Relaxed crystal structures

RhSi2O(PO4)3 (P321), relaxed in r2SCAN:
{"group": "P321", "cell": {"a": 8.124, "c": 8.752}, "sites": [["Rh", "2c", 0, 0, 0.2455], ["Si", "2d", "1/3", "2/3", 0.1343], ["Si", "2d", "1/3", "2/3", 0.4991], ["P", "3e", 0.2871, 0, 0], ["P", "3f", 0.7193, 0, 0.5], ["O", "2d", "1/3", "2/3", 0.3171], ["O", "6g", 0.0986, 0.8601, 0.3734], ["O", "6g", 0.1029, 0.2438, 0.8775], ["O", "6g", 0.1462, 0.4818, 0.0726], ["O", "6g", 0.153, 0.6755, 0.5693]]}

Rh2UO6 (P42/mnm), relaxed in r2SCAN:
{"group": "P4_2/mnm", "cell": {"a": 4.765, "c": 9.367}, "sites": [["Rh", "4e", 0, 0, 0.3304], ["U", "2a", 0, 0, 0], ["O", "4f", 0.3131, 0.3131, 0], ["O", "8j", 0.2985, 0.2985, 0.3322]]}

SrRh2O4 (Fd-3m), relaxed in r2SCAN:
{"group": "Fd-3m", "origin": 2, "cell": {"a": 9.039}, "sites": [["Sr", "8a", 0.125, 0.125, 0.125], ["Rh", "16d", 0.5, 0.5, 0.5], ["O", "32e", 0.2734, 0.2734, 0.2734]]}

CdRh2O4 (Pnma), relaxed in r2SCAN:
{"group": "Pnma", "cell": {"a": 9.178, "b": 3.069, "c": 10.776}, "sites": [["Cd", "4c", 0.2336, 0.25, 0.1617], ["Rh", "4c", 0.0496, 0.25, 0.383], ["Rh", "4c", 0.0952, 0.25, 0.9026], ["O", "4c", 0.09, 0.25, 0.5694], ["O", "4c", 0.3083, 0.25, 0.8356], ["O", "4c", 0.3869, 0.25, 0.5349], ["O", "4c", 0.4423, 0.25, 0.2862]]}

NaRhO2 (R-3m), relaxed in r2SCAN:
{"group": "R-3m", "cell": {"a": 3.116, "c": 15.318}, "sites": [["Na", "3a", 0, 0, 0], ["Rh", "3b", 0, 0, 0.5], ["O", "6c", 0, 0, 0.2337]]}

BaRh2Si9 (C2/c), relaxed in r2SCAN:
{"group": "C2/c", "cell": {"a": 6.235, "b": 21.366, "c": 6.249, "beta": 90.36}, "sites": [["Ba", "4e", 0, 0.1869, 0.25], ["Rh", "4e", 0, 0.569, 0.25], ["Rh", "4e", 0, 0.9318, 0.25], ["Si", "4e", 0, 0.7504, 0.25], ["Si", "8f", 0.0006, 0.3402, 0.5248], ["Si", "8f", 0.1264, 0.0435, 0.1113], ["Si", "8f", 0.128, 0.4555, 0.3889], ["Si", "8f", 0.2267, 0.159, 0.7528]]}

SrRh2Si9 (C2/c), relaxed in r2SCAN:
{"group": "C2/c", "cell": {"a": 6.192, "b": 21.354, "c": 6.212, "beta": 90.39}, "sites": [["Sr", "4e", 0, 0.1829, 0.25], ["Rh", "4e", 0, 0.5693, 0.25], ["Rh", "4e", 0, 0.9321, 0.25], ["Si", "4e", 0, 0.7505, 0.25], ["Si", "8f", 0.0015, 0.3396, 0.5255], ["Si", "8f", 0.1274, 0.0441, 0.1117], ["Si", "8f", 0.128, 0.4554, 0.3891], ["Si", "8f", 0.2257, 0.1593, 0.7531]]}

Sr3HoRhO6 (R-3c), relaxed in r2SCAN:
{"group": "R-3c", "cell": {"a": 9.77, "c": 11.289}, "sites": [["Sr", "18e", 0.3694, 0, 0.25], ["Ho", "6a", 0, 0, 0.25], ["Rh", "6b", 0, 0, 0], ["O", "36f", 0.022, 0.1782, 0.387]]}

Sr3SmRhO6 (R-3c), relaxed in r2SCAN:
{"group": "R-3c", "cell": {"a": 9.808, "c": 11.466}, "sites": [["Sr", "18e", 0.3698, 0, 0.25], ["Sm", "6a", 0, 0, 0.25], ["Rh", "6b", 0, 0, 0], ["O", "36f", 0.0235, 0.1816, 0.3908]]}
